Relaxed structures from a DFT study of an adlayer of Cp on Si-terminated tetragonal WSi2(112)

They can include metastable forms and reference structures, such as a clean host or a free molecule. Learned potentials proposed many of the starting structures, and made any amorphous part.

A slab (C5H5Si60W24), relaxed in rev-vdW-DF2 with the first 48 atoms held:
94
Lattice="12.8777 0 0 -3.2607 9.6582 0 0 0 27.5" pbc="T T F"
Si 3.079 3.092 6
Si 9.518 3.092 6
Si -0.154 6.311 6
Si 6.285 6.311 6
Si 3.051 9.531 6
Si 9.49 9.531 6
Si 5.51 2.3 6.67
Si 11.949 2.3 6.67
Si 2.276 5.519 6.67
Si 8.715 5.519 6.67
Si -0.957 8.739 6.67
Si 5.482 8.739 6.67
W 1.479 1.485 7.322
W 7.918 1.485 7.322
W 4.685 4.705 7.322
W 11.124 4.705 7.322
W 1.451 7.924 7.322
W 7.89 7.924 7.322
Si 3.887 0.671 7.973
Si 10.326 0.671 7.973
Si 0.654 3.89 7.973
Si 7.093 3.89 7.973
Si 3.86 7.109 7.973
Si 10.299 7.109 7.973
Si 3.085 3.098 8.643
Si 9.524 3.098 8.643
Si -0.148 6.317 8.643
Si 6.29 6.317 8.643
Si 3.057 9.537 8.643
Si 9.496 9.537 8.643
W 5.493 2.283 9.294
W 11.932 2.283 9.294
W 2.26 5.503 9.294
W 8.699 5.503 9.294
W -0.973 8.722 9.294
W 5.465 8.722 9.294
Si 1.462 1.468 9.946
Si 7.901 1.468 9.946
Si 4.668 4.688 9.946
Si 11.107 4.688 9.946
Si 1.435 7.907 9.946
Si 7.874 7.907 9.946
Si 3.893 0.676 10.616
Si 10.332 0.676 10.616
Si 0.66 3.896 10.616
Si 7.099 3.896 10.616
Si 3.866 7.115 10.616
Si 10.304 7.115 10.616
W 6.273 6.301 11.225
W 9.502 9.543 11.248
W 3.08 3.092 11.267
W 9.515 3.099 11.27
W -0.15 6.307 11.261
W 3.054 9.533 11.277
Si 5.501 2.304 11.872
Si 11.949 2.299 11.868
Si 2.266 5.526 11.872
Si 8.697 5.53 11.871
Si -0.953 8.735 11.873
Si 5.494 8.718 11.872
Si 4.682 4.687 12.71
Si 1.457 1.468 12.763
Si 7.919 1.463 12.753
Si 11.095 4.69 12.788
Si 1.432 7.899 12.8
Si 7.767 7.796 12.939
W 3.923 0.703 13.187
W 10.349 0.696 13.165
W 0.68 3.924 13.184
W 7.127 3.934 13.179
W 3.908 7.145 13.181
W 10.318 7.134 13.157
Si 9.449 9.497 13.849
Si 3.091 3.053 13.876
Si 9.49 3.1 13.89
Si -0.171 6.295 13.871
Si 3.083 9.484 13.89
Si 6.129 6.143 14.135
Si 5.741 2.207 14.35
Si 11.947 2.347 14.346
Si 2.474 5.445 14.354
Si -0.961 8.792 14.359
Si 8.678 5.685 14.485
Si 5.701 8.667 14.489
C 6.422 6.419 16.042
C 7.938 6.173 16.271
C 6.175 7.933 16.278
H 5.775 5.765 16.645
C 8.454 7.497 16.725
C 7.499 8.449 16.73
H 8.157 5.34 16.959
H 9.502 7.667 16.979
H 5.341 8.151 16.965
H 7.667 9.496 16.991

A slab (C5H5Si60W24), relaxed in rev-vdW-DF2 with the first 48 atoms held:
94
Lattice="12.8777 0 0 -3.2607 9.6582 0 0 0 27.5" pbc="T T F"
Si 3.079 3.092 6
Si 9.518 3.092 6
Si -0.154 6.311 6
Si 6.285 6.311 6
Si 3.051 9.531 6
Si 9.49 9.531 6
Si 5.51 2.3 6.67
Si 11.949 2.3 6.67
Si 2.276 5.519 6.67
Si 8.715 5.519 6.67
Si -0.957 8.739 6.67
Si 5.482 8.739 6.67
W 1.479 1.485 7.322
W 7.918 1.485 7.322
W 4.685 4.705 7.322
W 11.124 4.705 7.322
W 1.451 7.924 7.322
W 7.89 7.924 7.322
Si 3.887 0.671 7.973
Si 10.326 0.671 7.973
Si 0.654 3.89 7.973
Si 7.093 3.89 7.973
Si 3.86 7.109 7.973
Si 10.299 7.109 7.973
Si 3.085 3.098 8.643
Si 9.524 3.098 8.643
Si -0.148 6.317 8.643
Si 6.29 6.317 8.643
Si 3.057 9.537 8.643
Si 9.496 9.537 8.643
W 5.493 2.283 9.294
W 11.932 2.283 9.294
W 2.26 5.503 9.294
W 8.699 5.503 9.294
W -0.973 8.722 9.294
W 5.465 8.722 9.294
Si 1.462 1.468 9.946
Si 7.901 1.468 9.946
Si 4.668 4.688 9.946
Si 11.107 4.688 9.946
Si 1.435 7.907 9.946
Si 7.874 7.907 9.946
Si 3.893 0.676 10.616
Si 10.332 0.676 10.616
Si 0.66 3.896 10.616
Si 7.099 3.896 10.616
Si 3.866 7.115 10.616
Si 10.304 7.115 10.616
W 3.074 3.094 11.266
W 9.518 3.089 11.271
W -0.153 6.312 11.273
W 6.282 6.31 11.271
W 3.057 9.525 11.262
W 9.486 9.527 11.264
Si 5.51 2.298 11.876
Si 11.947 2.296 11.873
Si 2.27 5.519 11.878
Si 8.706 5.517 11.875
Si -0.961 8.742 11.871
Si 5.473 8.74 11.88
Si 1.461 1.444 12.787
Si 7.902 1.453 12.768
Si 4.666 4.673 12.757
Si 11.112 4.676 12.758
Si 1.435 7.909 12.774
Si 7.878 7.896 12.761
W 3.913 0.694 13.166
W 10.362 0.702 13.181
W 0.684 3.925 13.183
W 7.12 3.92 13.182
W 3.885 7.139 13.179
W 10.324 7.142 13.171
Si 3.082 3.042 13.88
Si 9.523 3.05 13.886
Si -0.159 6.292 13.875
Si 6.289 6.266 13.887
Si 3.053 9.493 13.88
Si 9.51 9.479 13.898
Si -0.744 2.224 14.364
Si 5.642 2.237 14.369
Si 2.452 5.447 14.381
Si 8.918 5.44 14.364
Si 5.686 8.645 14.383
Si -0.79 8.663 14.491
H 1.611 1.24 16.518
C -0.933 8.732 16.459
C 1.384 0.191 16.707
H 0.111 8.868 16.78
H -1.244 6.521 16.898
C -1.654 7.53 16.924
C -3.053 9.326 17.177
C 9.964 7.893 17.31
H 12.183 0.233 17.408
H 9.177 7.217 17.643

A slab (C5H5Si60W24), relaxed in rev-vdW-DF2 with the first 48 atoms held:
94
Lattice="12.8777 0 0 -3.2607 9.6582 0 0 0 27.5" pbc="T T F"
Si 3.079 3.092 6
Si 9.518 3.092 6
Si -0.154 6.311 6
Si 6.285 6.311 6
Si 3.051 9.531 6
Si 9.49 9.531 6
Si 5.51 2.3 6.67
Si 11.949 2.3 6.67
Si 2.276 5.519 6.67
Si 8.715 5.519 6.67
Si -0.957 8.739 6.67
Si 5.482 8.739 6.67
W 1.479 1.485 7.322
W 7.918 1.485 7.322
W 4.685 4.705 7.322
W 11.124 4.705 7.322
W 1.451 7.924 7.322
W 7.89 7.924 7.322
Si 3.887 0.671 7.973
Si 10.326 0.671 7.973
Si 0.654 3.89 7.973
Si 7.093 3.89 7.973
Si 3.86 7.109 7.973
Si 10.299 7.109 7.973
Si 3.085 3.098 8.643
Si 9.524 3.098 8.643
Si -0.148 6.317 8.643
Si 6.29 6.317 8.643
Si 3.057 9.537 8.643
Si 9.496 9.537 8.643
W 5.493 2.283 9.294
W 11.932 2.283 9.294
W 2.26 5.503 9.294
W 8.699 5.503 9.294
W -0.973 8.722 9.294
W 5.465 8.722 9.294
Si 1.462 1.468 9.946
Si 7.901 1.468 9.946
Si 4.668 4.688 9.946
Si 11.107 4.688 9.946
Si 1.435 7.907 9.946
Si 7.874 7.907 9.946
Si 3.893 0.676 10.616
Si 10.332 0.676 10.616
Si 0.66 3.896 10.616
Si 7.099 3.896 10.616
Si 3.866 7.115 10.616
Si 10.304 7.115 10.616
W 3.086 3.086 11.263
W 9.516 3.089 11.272
W -0.16 6.316 11.265
W 6.285 6.31 11.27
W 3.049 9.528 11.271
W 9.489 9.528 11.27
Si 5.501 2.3 11.88
Si 11.947 2.299 11.875
Si 2.279 5.519 11.874
Si 8.712 5.517 11.878
Si -0.965 8.74 11.878
Si 5.474 8.739 11.878
Si 1.458 1.464 12.789
Si 7.902 1.454 12.763
Si 4.668 4.672 12.768
Si 11.114 4.668 12.776
Si 1.433 7.894 12.754
Si 7.879 7.893 12.76
W 3.912 0.7 13.18
W 10.354 0.703 13.178
W 0.683 3.916 13.15
W 7.124 3.921 13.178
W 3.887 7.14 13.185
W 10.329 7.142 13.184
Si 9.535 3.039 13.886
Si 3.07 3.052 13.886
Si -0.15 6.253 13.883
Si 6.291 6.266 13.884
Si 3.056 9.487 13.886
Si 9.483 9.507 13.873
Si 5.705 2.213 14.382
Si 8.917 5.426 14.378
Si 2.4 5.457 14.364
Si -0.773 8.656 14.378
Si 5.697 8.653 14.37
Si -0.718 2.239 14.507
C 12.11 2.233 16.481
H 1.163 1.04 16.714
H 11.361 1.473 16.742
C 0.652 1.995 16.827
H 10.903 4.147 16.758
C -1.014 3.643 16.854
C 1.197 3.178 17.246
C 0.168 4.194 17.264
H 2.239 3.335 17.527
H 0.32 5.233 17.556

A slab (C5H5Si60W24), relaxed in rev-vdW-DF2 with the first 48 atoms held:
94
Lattice="12.8777 0 0 -3.2607 9.6582 0 0 0 27.5" pbc="T T F"
Si 3.079 3.092 6
Si 9.518 3.092 6
Si -0.154 6.311 6
Si 6.285 6.311 6
Si 3.051 9.531 6
Si 9.49 9.531 6
Si 5.51 2.3 6.67
Si 11.949 2.3 6.67
Si 2.276 5.519 6.67
Si 8.715 5.519 6.67
Si -0.957 8.739 6.67
Si 5.482 8.739 6.67
W 1.479 1.485 7.322
W 7.918 1.485 7.322
W 4.685 4.705 7.322
W 11.124 4.705 7.322
W 1.451 7.924 7.322
W 7.89 7.924 7.322
Si 3.887 0.671 7.973
Si 10.326 0.671 7.973
Si 0.654 3.89 7.973
Si 7.093 3.89 7.973
Si 3.86 7.109 7.973
Si 10.299 7.109 7.973
Si 3.085 3.098 8.643
Si 9.524 3.098 8.643
Si -0.148 6.317 8.643
Si 6.29 6.317 8.643
Si 3.057 9.537 8.643
Si 9.496 9.537 8.643
W 5.493 2.283 9.294
W 11.932 2.283 9.294
W 2.26 5.503 9.294
W 8.699 5.503 9.294
W -0.973 8.722 9.294
W 5.465 8.722 9.294
Si 1.462 1.468 9.946
Si 7.901 1.468 9.946
Si 4.668 4.688 9.946
Si 11.107 4.688 9.946
Si 1.435 7.907 9.946
Si 7.874 7.907 9.946
Si 3.893 0.676 10.616
Si 10.332 0.676 10.616
Si 0.66 3.896 10.616
Si 7.099 3.896 10.616
Si 3.866 7.115 10.616
Si 10.304 7.115 10.616
W 3.073 3.095 11.265
W 9.518 3.091 11.271
W -0.158 6.308 11.263
W 6.282 6.311 11.271
W 3.056 9.525 11.263
W 9.489 9.53 11.274
Si 5.511 2.298 11.876
Si 11.944 2.298 11.879
Si 2.266 5.523 11.874
Si 8.706 5.519 11.877
Si -0.953 8.735 11.868
Si 5.474 8.739 11.88
Si 1.47 1.459 12.761
Si 7.9 1.455 12.771
Si 4.664 4.674 12.756
Si 11.112 4.679 12.764
Si 1.422 7.896 12.804
Si 7.875 7.897 12.762
W 3.913 0.696 13.164
W 10.36 0.703 13.181
W 0.685 3.925 13.186
W 7.119 3.92 13.181
W 3.886 7.139 13.177
W 10.327 7.141 13.173
Si 3.084 3.047 13.881
Si 9.522 3.056 13.885
Si -0.163 6.297 13.886
Si 6.286 6.271 13.886
Si 3.05 9.497 13.878
Si 9.509 9.494 13.881
Si 12.111 2.244 14.385
Si 5.627 2.252 14.372
Si 2.441 5.455 14.373
Si 8.898 5.452 14.368
Si 5.668 8.66 14.385
Si -0.839 8.721 14.484
H 1.38 8.076 16.547
C -0.828 8.655 16.46
C 0.345 7.788 16.728
H 2.491 0.055 16.753
C -1.988 7.86 16.906
H 9.858 8.204 16.864
C -0.109 6.578 17.186
C -1.55 6.624 17.295
H 0.51 5.712 17.42
H 10.699 5.794 17.617

A slab (C5H5Si60W24), relaxed in rev-vdW-DF2 with the first 48 atoms held:
94
Lattice="12.8777 0 0 -3.2607 9.6582 0 0 0 27.5" pbc="T T F"
Si 3.079 3.092 6
Si 9.518 3.092 6
Si -0.154 6.311 6
Si 6.285 6.311 6
Si 3.051 9.531 6
Si 9.49 9.531 6
Si 5.51 2.3 6.67
Si 11.949 2.3 6.67
Si 2.276 5.519 6.67
Si 8.715 5.519 6.67
Si -0.957 8.739 6.67
Si 5.482 8.739 6.67
W 1.479 1.485 7.322
W 7.918 1.485 7.322
W 4.685 4.705 7.322
W 11.124 4.705 7.322
W 1.451 7.924 7.322
W 7.89 7.924 7.322
Si 3.887 0.671 7.973
Si 10.326 0.671 7.973
Si 0.654 3.89 7.973
Si 7.093 3.89 7.973
Si 3.86 7.109 7.973
Si 10.299 7.109 7.973
Si 3.085 3.098 8.643
Si 9.524 3.098 8.643
Si -0.148 6.317 8.643
Si 6.29 6.317 8.643
Si 3.057 9.537 8.643
Si 9.496 9.537 8.643
W 5.493 2.283 9.294
W 11.932 2.283 9.294
W 2.26 5.503 9.294
W 8.699 5.503 9.294
W -0.973 8.722 9.294
W 5.465 8.722 9.294
Si 1.462 1.468 9.946
Si 7.901 1.468 9.946
Si 4.668 4.688 9.946
Si 11.107 4.688 9.946
Si 1.435 7.907 9.946
Si 7.874 7.907 9.946
Si 3.893 0.676 10.616
Si 10.332 0.676 10.616
Si 0.66 3.896 10.616
Si 7.099 3.896 10.616
Si 3.866 7.115 10.616
Si 10.304 7.115 10.616
W 3.084 3.086 11.262
W 9.514 3.088 11.264
W -0.16 6.314 11.266
W 6.285 6.309 11.271
W 3.049 9.529 11.271
W 9.491 9.531 11.274
Si 5.501 2.301 11.88
Si 11.944 2.303 11.871
Si 2.277 5.518 11.876
Si 8.713 5.516 11.873
Si -0.963 8.739 11.878
Si 5.473 8.737 11.876
Si 1.462 1.47 12.775
Si 7.905 1.457 12.762
Si 4.669 4.673 12.768
Si 11.106 4.664 12.786
Si 1.433 7.893 12.757
Si 7.878 7.896 12.759
W 3.913 0.7 13.179
W 10.352 0.703 13.172
W 0.681 3.914 13.164
W 7.129 3.922 13.181
W 3.887 7.139 13.182
W 10.328 7.144 13.183
Si 9.538 3.042 13.896
Si 3.081 3.055 13.879
Si -0.15 6.262 13.88
Si 6.289 6.27 13.886
Si 3.055 9.486 13.887
Si 9.485 9.512 13.876
Si 5.713 2.208 14.383
Si 8.899 5.445 14.364
Si 2.408 5.458 14.369
Si -0.782 8.667 14.381
Si 5.684 8.66 14.366
Si 12.117 2.228 14.489
C 11.987 2.306 16.456
H 11.353 4.499 16.503
C 11.089 3.461 16.704
H 0.16 2.404 16.77
H 11.594 0.111 16.907
C 11.223 1.135 16.931
C 9.897 2.986 17.185
C 9.982 1.549 17.324
H 9.019 3.587 17.419
H 9.171 0.906 17.666

A slab (C10H10Si60W24), relaxed in rev-vdW-DF2 with the first 48 atoms held:
104
Lattice="12.8777 0 0 -3.2607 9.6582 0 0 0 27.5" pbc="T T F"
Si 3.079 3.092 6
Si 9.518 3.092 6
Si -0.154 6.311 6
Si 6.285 6.311 6
Si 3.051 9.531 6
Si 9.49 9.531 6
Si 5.51 2.3 6.67
Si 11.949 2.3 6.67
Si 2.276 5.519 6.67
Si 8.715 5.519 6.67
Si -0.957 8.739 6.67
Si 5.482 8.739 6.67
W 1.479 1.485 7.322
W 7.918 1.485 7.322
W 4.685 4.705 7.322
W 11.124 4.705 7.322
W 1.451 7.924 7.322
W 7.89 7.924 7.322
Si 3.887 0.671 7.973
Si 10.326 0.671 7.973
Si 0.654 3.89 7.973
Si 7.093 3.89 7.973
Si 3.86 7.109 7.973
Si 10.299 7.109 7.973
Si 3.085 3.098 8.643
Si 9.524 3.098 8.643
Si -0.148 6.317 8.643
Si 6.29 6.317 8.643
Si 3.057 9.537 8.643
Si 9.496 9.537 8.643
W 5.493 2.283 9.294
W 11.932 2.283 9.294
W 2.26 5.503 9.294
W 8.699 5.503 9.294
W -0.973 8.722 9.294
W 5.465 8.722 9.294
Si 1.462 1.468 9.946
Si 7.901 1.468 9.946
Si 4.668 4.688 9.946
Si 11.107 4.688 9.946
Si 1.435 7.907 9.946
Si 7.874 7.907 9.946
Si 3.893 0.676 10.616
Si 10.332 0.676 10.616
Si 0.66 3.896 10.616
Si 7.099 3.896 10.616
Si 3.866 7.115 10.616
Si 10.304 7.115 10.616
W 6.276 6.301 11.226
W 3.087 3.09 11.26
W 9.514 3.102 11.268
W -0.152 6.316 11.256
W 3.052 9.532 11.275
W 9.503 9.543 11.253
Si 5.494 2.309 11.873
Si 11.95 2.297 11.875
Si 2.283 5.522 11.873
Si 8.698 5.529 11.874
Si -0.954 8.733 11.873
Si 5.492 8.72 11.882
Si 7.916 1.455 12.741
Si 4.676 4.688 12.73
Si 1.445 1.479 12.787
Si 11.099 4.682 12.792
Si 1.431 7.909 12.777
Si 7.769 7.797 12.931
W 10.344 0.696 13.149
W 0.673 3.923 13.143
W 3.918 0.701 13.19
W 7.132 3.932 13.178
W 3.91 7.144 13.179
W 10.321 7.13 13.169
Si 3.057 3.07 13.873
Si 9.487 3.071 13.882
Si -0.18 6.291 13.866
Si 3.079 9.473 13.894
Si 9.407 9.525 13.86
Si 6.124 6.142 14.131
Si 5.76 2.19 14.344
Si -1.035 8.858 14.345
Si 2.313 5.556 14.351
Si 11.891 2.48 14.491
Si 8.676 5.68 14.486
Si 5.731 8.674 14.508
C 6.418 6.392 16.04
C 7.932 6.135 16.274
C 6.18 7.903 16.294
C 11.862 2.521 16.473
H 5.764 5.735 16.633
H 10.971 1.939 16.743
H 11.052 4.641 16.683
H 0.638 0.979 16.766
C -0.986 3.959 16.813
C 8.45 7.444 16.765
C 7.5 8.4 16.778
C 0.323 2.018 16.851
H 8.138 5.284 16.946
H 9.495 7.602 17.04
H 5.335 8.117 16.97
H 7.672 9.435 17.077
C 1.088 3.08 17.249
C 0.278 4.279 17.23
H 2.139 3.038 17.532
H 0.627 5.275 17.5

A slab (C10H10Si60W24), relaxed in rev-vdW-DF2 with the first 48 atoms held:
104
Lattice="12.8777 0 0 -3.2607 9.6582 0 0 0 27.5" pbc="T T F"
Si 3.079 3.092 6
Si 9.518 3.092 6
Si -0.154 6.311 6
Si 6.285 6.311 6
Si 3.051 9.531 6
Si 9.49 9.531 6
Si 5.51 2.3 6.67
Si 11.949 2.3 6.67
Si 2.276 5.519 6.67
Si 8.715 5.519 6.67
Si -0.957 8.739 6.67
Si 5.482 8.739 6.67
W 1.479 1.485 7.322
W 7.918 1.485 7.322
W 4.685 4.705 7.322
W 11.124 4.705 7.322
W 1.451 7.924 7.322
W 7.89 7.924 7.322
Si 3.887 0.671 7.973
Si 10.326 0.671 7.973
Si 0.654 3.89 7.973
Si 7.093 3.89 7.973
Si 3.86 7.109 7.973
Si 10.299 7.109 7.973
Si 3.085 3.098 8.643
Si 9.524 3.098 8.643
Si -0.148 6.317 8.643
Si 6.29 6.317 8.643
Si 3.057 9.537 8.643
Si 9.496 9.537 8.643
W 5.493 2.283 9.294
W 11.932 2.283 9.294
W 2.26 5.503 9.294
W 8.699 5.503 9.294
W -0.973 8.722 9.294
W 5.465 8.722 9.294
Si 1.462 1.468 9.946
Si 7.901 1.468 9.946
Si 4.668 4.688 9.946
Si 11.107 4.688 9.946
Si 1.435 7.907 9.946
Si 7.874 7.907 9.946
Si 3.893 0.676 10.616
Si 10.332 0.676 10.616
Si 0.66 3.896 10.616
Si 7.099 3.896 10.616
Si 3.866 7.115 10.616
Si 10.304 7.115 10.616
W 6.281 6.3 11.221
W 9.503 9.541 11.247
W 3.084 3.092 11.273
W 9.515 3.101 11.268
W -0.152 6.307 11.258
W 3.052 9.54 11.275
Si 5.5 2.304 11.873
Si 11.951 2.294 11.869
Si 2.271 5.527 11.882
Si 8.695 5.531 11.875
Si -0.951 8.734 11.869
Si 5.497 8.718 11.879
Si 7.919 1.46 12.749
Si 4.684 4.703 12.695
Si 1.459 1.472 12.772
Si 11.094 4.69 12.782
Si 1.439 7.893 12.806
Si 7.766 7.795 12.945
W 3.905 7.131 13.141
W 3.924 0.701 13.195
W 10.348 0.693 13.165
W 0.676 3.923 13.168
W 7.123 3.935 13.186
W 10.328 7.13 13.162
Si 9.444 9.504 13.848
Si 3.074 3.087 13.871
Si 9.482 3.094 13.89
Si -0.156 6.272 13.88
Si 3.086 9.463 13.893
Si 6.094 6.13 14.167
Si 5.723 2.212 14.344
Si 11.922 2.387 14.342
Si -0.966 8.791 14.343
Si 2.444 5.478 14.491
Si 8.658 5.714 14.488
Si 5.675 8.653 14.483
C 6.411 6.422 16.068
C 7.932 6.19 16.281
C 6.158 7.938 16.285
C 2.23 5.533 16.461
H 1.683 7.748 16.505
H 5.783 5.774 16.697
C 1.375 6.72 16.694
C 8.441 7.519 16.726
C 7.48 8.466 16.729
H 3.273 5.581 16.813
H 1.731 3.351 16.87
C 1.404 4.389 16.896
H 8.164 5.359 16.968
H 9.491 7.7 16.968
H 5.324 8.162 16.97
H 7.644 9.517 16.976
C 0.149 6.291 17.133
C 0.168 4.851 17.256
H -0.71 6.927 17.344
H -0.681 4.238 17.56

A slab (C10H10Si60W24), relaxed in rev-vdW-DF2 with the first 48 atoms held:
104
Lattice="12.8777 0 0 -3.2607 9.6582 0 0 0 27.5" pbc="T T F"
Si 3.079 3.092 6
Si 9.518 3.092 6
Si -0.154 6.311 6
Si 6.285 6.311 6
Si 3.051 9.531 6
Si 9.49 9.531 6
Si 5.51 2.3 6.67
Si 11.949 2.3 6.67
Si 2.276 5.519 6.67
Si 8.715 5.519 6.67
Si -0.957 8.739 6.67
Si 5.482 8.739 6.67
W 1.479 1.485 7.322
W 7.918 1.485 7.322
W 4.685 4.705 7.322
W 11.124 4.705 7.322
W 1.451 7.924 7.322
W 7.89 7.924 7.322
Si 3.887 0.671 7.973
Si 10.326 0.671 7.973
Si 0.654 3.89 7.973
Si 7.093 3.89 7.973
Si 3.86 7.109 7.973
Si 10.299 7.109 7.973
Si 3.085 3.098 8.643
Si 9.524 3.098 8.643
Si -0.148 6.317 8.643
Si 6.29 6.317 8.643
Si 3.057 9.537 8.643
Si 9.496 9.537 8.643
W 5.493 2.283 9.294
W 11.932 2.283 9.294
W 2.26 5.503 9.294
W 8.699 5.503 9.294
W -0.973 8.722 9.294
W 5.465 8.722 9.294
Si 1.462 1.468 9.946
Si 7.901 1.468 9.946
Si 4.668 4.688 9.946
Si 11.107 4.688 9.946
Si 1.435 7.907 9.946
Si 7.874 7.907 9.946
Si 3.893 0.676 10.616
Si 10.332 0.676 10.616
Si 0.66 3.896 10.616
Si 7.099 3.896 10.616
Si 3.866 7.115 10.616
Si 10.304 7.115 10.616
W 6.269 6.309 11.222
W 9.501 9.545 11.247
W 3.078 3.096 11.271
W 9.524 3.098 11.267
W -0.146 6.309 11.26
W 3.052 9.528 11.266
Si 5.516 2.297 11.878
Si 11.951 2.294 11.869
Si 2.272 5.524 11.873
Si 8.694 5.534 11.876
Si -0.957 8.735 11.871
Si 5.486 8.725 11.875
Si 4.688 4.702 12.691
Si 1.462 1.474 12.763
Si 7.892 1.468 12.809
Si 11.098 4.696 12.767
Si 1.432 7.907 12.797
Si 7.759 7.787 12.947
W 7.116 3.93 13.139
W 3.921 0.698 13.171
W 10.345 0.696 13.167
W 0.687 3.923 13.193
W 3.907 7.148 13.193
W 10.316 7.133 13.158
Si 9.434 9.498 13.848
Si 3.104 3.069 13.867
Si 9.462 3.104 13.888
Si -0.185 6.309 13.87
Si 3.045 9.524 13.892
Si 6.12 6.112 14.167
Si 11.905 2.388 14.34
Si -1.001 8.845 14.348
Si 2.376 5.535 14.358
Si 5.575 2.363 14.492
Si 8.652 5.677 14.479
Si 5.698 8.657 14.486
C 6.423 6.424 16.068
C 7.939 6.166 16.28
C 6.199 7.946 16.279
C 5.576 2.222 16.478
H 7.701 1.397 16.578
C 6.637 1.221 16.738
H 5.775 5.798 16.701
C 8.474 7.488 16.717
C 7.533 8.454 16.711
H 5.754 3.259 16.798
C 4.329 1.559 16.9
H 3.344 2.021 16.858
H 7.718 9.503 16.95
H 8.164 5.333 16.967
H 9.526 7.647 16.962
H 5.382 8.182 16.98
C 6.04 0.062 17.17
C 4.615 0.273 17.268
H 3.281 8.779 17.389
H 0.631 9.172 17.565

A slab (C15H15Si60W24), relaxed in rev-vdW-DF2 with the first 48 atoms held:
114
Lattice="12.8777 0 0 -3.2607 9.6582 0 0 0 27.5" pbc="T T F"
Si 3.079 3.092 6
Si 9.518 3.092 6
Si -0.154 6.311 6
Si 6.285 6.311 6
Si 3.051 9.531 6
Si 9.49 9.531 6
Si 5.51 2.3 6.67
Si 11.949 2.3 6.67
Si 2.276 5.519 6.67
Si 8.715 5.519 6.67
Si -0.957 8.739 6.67
Si 5.482 8.739 6.67
W 1.479 1.485 7.322
W 7.918 1.485 7.322
W 4.685 4.705 7.322
W 11.124 4.705 7.322
W 1.451 7.924 7.322
W 7.89 7.924 7.322
Si 3.887 0.671 7.973
Si 10.326 0.671 7.973
Si 0.654 3.89 7.973
Si 7.093 3.89 7.973
Si 3.86 7.109 7.973
Si 10.299 7.109 7.973
Si 3.085 3.098 8.643
Si 9.524 3.098 8.643
Si -0.148 6.317 8.643
Si 6.29 6.317 8.643
Si 3.057 9.537 8.643
Si 9.496 9.537 8.643
W 5.493 2.283 9.294
W 11.932 2.283 9.294
W 2.26 5.503 9.294
W 8.699 5.503 9.294
W -0.973 8.722 9.294
W 5.465 8.722 9.294
Si 1.462 1.468 9.946
Si 7.901 1.468 9.946
Si 4.668 4.688 9.946
Si 11.107 4.688 9.946
Si 1.435 7.907 9.946
Si 7.874 7.907 9.946
Si 3.893 0.676 10.616
Si 10.332 0.676 10.616
Si 0.66 3.896 10.616
Si 7.099 3.896 10.616
Si 3.866 7.115 10.616
Si 10.304 7.115 10.616
W 6.276 6.308 11.217
W 9.502 9.543 11.247
W 3.08 3.095 11.274
W 9.524 3.1 11.265
W -0.148 6.311 11.259
W 3.051 9.537 11.271
Si 5.514 2.296 11.881
Si 11.949 2.292 11.872
Si 2.272 5.526 11.882
Si 8.693 5.537 11.881
Si -0.955 8.737 11.869
Si 5.492 8.724 11.883
Si 4.689 4.71 12.673
Si 1.461 1.473 12.764
Si 7.897 1.475 12.797
Si 11.095 4.695 12.767
Si 1.441 7.897 12.81
Si 7.757 7.79 12.954
W 7.112 3.933 13.139
W 3.903 7.131 13.15
W 3.922 0.7 13.182
W 10.343 0.694 13.166
W 0.681 3.921 13.175
W 10.327 7.133 13.162
Si 9.437 9.502 13.848
Si 3.081 3.09 13.865
Si 9.459 3.099 13.886
Si -0.167 6.28 13.877
Si 3.05 9.505 13.893
Si 6.082 6.103 14.189
Si 11.917 2.385 14.339
Si -0.979 8.822 14.337
Si 5.544 2.394 14.492
Si 2.403 5.518 14.494
Si 8.63 5.708 14.48
Si 5.661 8.651 14.481
C 6.402 6.424 16.085
C 7.922 6.186 16.287
C 6.161 7.944 16.281
C 5.557 2.426 16.458
C 2.21 5.533 16.467
H 1.869 7.787 16.49
H 7.781 1.927 16.603
H 5.594 3.509 16.66
H 5.774 5.802 16.742
C 1.471 6.795 16.697
C 8.441 7.514 16.722
C 7.487 8.468 16.718
H 3.256 5.483 16.812
C 6.758 1.646 16.854
H 1.505 3.409 16.876
C 1.282 4.473 16.9
C 4.424 1.682 17.047
H 3.381 1.98 16.958
H 8.159 5.354 16.972
H 9.493 7.689 16.959
H 5.331 8.177 16.967
H 7.659 9.52 16.953
C 0.209 6.483 17.134
C 0.093 5.048 17.259
H -0.589 7.197 17.337
C 6.346 0.539 17.542
H -0.809 4.517 17.563
C 4.903 0.563 17.663
H 3.73 9.414 17.942
H 1.046 9.456 18.159
